Relaxed structures from a DFT study of WCl6 adsorbed on bare C54-TiSi2(001)

They can include metastable forms and reference structures, such as a clean host or a free molecule. Learned potentials proposed many of the starting structures, and made any amorphous part.

A slab (Cl6Si64Ti32W), relaxed in vdW-DF2 with the first 48 atoms held:
103
Lattice="12.8861 0 0 -1.8106 12.8293 0 0 0 27.729" pbc="T T F"
Si 5.096 0.261 5.135
Ti 2.303 0.802 5.135
Si 12.396 1.342 5.135
Si 9.702 1.865 5.135
Ti 6.909 2.405 5.135
Si 4.116 2.946 5.135
Si 1.421 3.468 5.135
Ti 11.515 4.009 5.135
Si 8.722 4.55 5.135
Si 6.028 5.072 5.135
Ti 3.235 5.613 5.135
Si 0.442 6.154 5.135
Si 10.634 6.676 5.135
Ti 7.841 7.217 5.135
Si 5.048 7.757 5.135
Si 2.354 8.28 5.135
Ti -0.44 8.82 5.135
Si 9.654 9.361 5.135
Si 6.959 9.883 5.135
Ti 4.166 10.424 5.135
Si 1.373 10.964 5.135
Si -1.321 11.486 5.135
Ti 8.773 12.027 5.135
Si 5.979 12.568 5.135
Ti 0 0 7.319
Si 10.093 0.541 7.319
Si 7.399 1.063 7.319
Ti 4.606 1.604 7.319
Si 1.813 2.144 7.319
Si 12.005 2.666 7.319
Ti 9.212 3.207 7.319
Si 6.419 3.749 7.319
Si 3.725 4.27 7.319
Ti 0.931 4.811 7.319
Si 11.025 5.352 7.319
Si 8.331 5.873 7.319
Ti 5.538 6.415 7.319
Si 2.745 6.956 7.319
Si 0.05 7.478 7.319
Ti 10.144 8.019 7.319
Si 7.35 8.559 7.319
Si 4.656 9.081 7.319
Ti 1.864 9.622 7.319
Si -0.929 10.163 7.319
Si 9.262 10.685 7.319
Ti 6.469 11.226 7.319
Si 3.677 11.766 7.319
Si 0.982 12.288 7.319
Si 3.698 0.524 9.513
Si 0.948 1.103 9.509
Si 8.267 2.172 9.548
Si 5.547 2.657 9.472
Ti 2.791 3.215 9.545
Si -0.008 3.713 9.538
Si 10.177 4.244 9.507
Ti 7.377 4.797 9.457
Si 4.62 5.347 9.473
Si 1.846 5.864 9.468
Ti 11.977 6.429 9.548
Si 9.191 6.966 9.488
Ti 3.68 8.002 9.53
Si 0.921 8.586 9.471
Si 11.046 9.119 9.524
Si 5.539 10.098 9.491
Si 2.777 10.695 9.513
Si 10.11 11.832 9.549
Ti 11.033 1.63 9.556
Si 6.488 7.442 9.586
Ti 8.297 9.616 9.587
Ti 0.019 11.234 9.551
Si 7.424 12.246 9.569
Ti 4.643 12.825 9.571
Si 5.951 1.557 11.625
Si 3.361 1.718 11.615
Ti 5.049 4.009 11.613
Si 2.259 4.77 11.62
Si -0.359 4.949 11.645
Ti 9.704 5.625 11.639
Si 4.236 6.499 11.603
Ti 1.38 7.224 11.577
Si 3.108 9.467 11.614
Si 0.519 9.696 11.635
Si 5.108 11.239 11.593
Si -0.479 12.743 11.615
Ti 8.767 0.778 11.732
Si 10.388 3.076 11.7
Si 11.417 7.932 11.663
Si 8.804 8.079 11.652
Ti 10.535 10.508 11.723
Si 11.591 0.403 11.81
Si 7.8 3.563 11.755
Si 6.942 5.96 11.756
Ti 5.931 8.776 11.842
Si 7.701 10.935 11.846
Ti 2.332 12.015 11.832
Ti 0.603 2.439 11.862
W 8.758 12.199 13.706
Cl 8.414 0.503 14.137
Cl 0.798 2.566 14.148
Cl 5.855 8.611 14.139
Cl 2.372 12.03 14.126
Cl 10.444 10.443 14.167
Cl 11.148 0.18 15.864

A slab (Cl6Si64Ti32W), relaxed in optB88-vdW with the first 48 atoms held:
103
Lattice="12.6778 0 0 -1.7814 12.6219 0 0 0 27.2808" pbc="T T F"
Si 5.014 0.257 5.052
Ti 2.265 0.789 5.052
Si 12.195 1.321 5.052
Si 9.545 1.835 5.052
Ti 6.797 2.366 5.052
Si 4.05 2.899 5.052
Si 1.398 3.412 5.052
Ti 11.329 3.945 5.052
Si 8.581 4.476 5.052
Si 5.93 4.99 5.052
Ti 3.183 5.522 5.052
Si 0.434 6.054 5.052
Si 10.462 6.568 5.052
Ti 7.714 7.1 5.052
Si 4.966 7.632 5.052
Si 2.316 8.146 5.052
Ti -0.433 8.677 5.052
Si 9.498 9.21 5.052
Si 6.847 9.723 5.052
Ti 4.099 10.256 5.052
Si 1.351 10.787 5.052
Si -1.299 11.3 5.052
Ti 8.631 11.833 5.052
Si 5.883 12.365 5.052
Ti 0 0 7.201
Si 9.93 0.532 7.201
Si 7.279 1.046 7.201
Ti 4.532 1.578 7.201
Si 1.783 2.11 7.201
Si 11.811 2.623 7.201
Ti 9.063 3.156 7.201
Si 6.315 3.688 7.201
Si 3.665 4.201 7.201
Ti 0.916 4.733 7.201
Si 10.847 5.265 7.201
Si 8.196 5.779 7.201
Ti 5.448 6.311 7.201
Si 2.701 6.843 7.201
Si 0.049 7.357 7.201
Ti 9.98 7.889 7.201
Si 7.231 8.421 7.201
Si 4.581 8.934 7.201
Ti 1.834 9.466 7.201
Si -0.914 9.999 7.201
Si 9.113 10.512 7.201
Ti 6.364 11.045 7.201
Si 3.617 11.576 7.201
Si 0.966 12.089 7.201
Si 5.456 2.624 9.328
Ti 7.259 4.721 9.333
Si 4.537 5.26 9.332
Si 1.82 5.786 9.325
Si 9.051 6.842 9.345
Si 0.9 8.436 9.332
Si 5.446 9.938 9.349
Si 3.633 0.516 9.365
Si 0.933 1.083 9.36
Ti 10.862 1.596 9.393
Si 8.141 2.117 9.396
Ti 2.742 3.163 9.389
Si -0.008 3.671 9.384
Si 10.003 4.186 9.36
Ti 11.781 6.327 9.376
Si 6.378 7.34 9.412
Ti 3.621 7.875 9.372
Si 10.881 8.964 9.382
Ti 8.171 9.459 9.422
Si 2.736 10.521 9.367
Ti 0.02 11.052 9.399
Si 9.958 11.622 9.397
Si 7.302 12.05 9.412
Ti 4.565 12.618 9.415
Si 5.878 1.523 11.448
Si 3.295 1.714 11.446
Si 2.219 4.654 11.431
Si 4.154 6.426 11.431
Ti 1.363 7.103 11.449
Si 3.078 9.294 11.447
Si 5.031 11.089 11.425
Si 10.331 3.009 11.499
Si 7.716 3.444 11.547
Ti 4.972 3.95 11.463
Si -0.378 4.936 11.473
Ti 9.538 5.523 11.492
Si 6.788 5.968 11.523
Si 11.255 7.743 11.5
Si 8.645 7.969 11.468
Si 0.498 9.56 11.459
Si -0.456 12.531 11.452
Si 11.399 0.372 11.591
Ti 8.629 0.749 11.567
Ti 10.374 10.328 11.565
Ti 0.559 2.412 11.669
Ti 5.836 8.624 11.674
Si 7.597 10.735 11.652
Ti 2.299 11.825 11.652
W 8.639 11.992 13.488
Cl 8.299 0.429 13.918
Cl 0.777 2.547 13.912
Cl 5.758 8.516 13.934
Cl 2.362 11.845 13.907
Cl 10.251 10.249 13.956
Cl 11.022 0.215 15.576
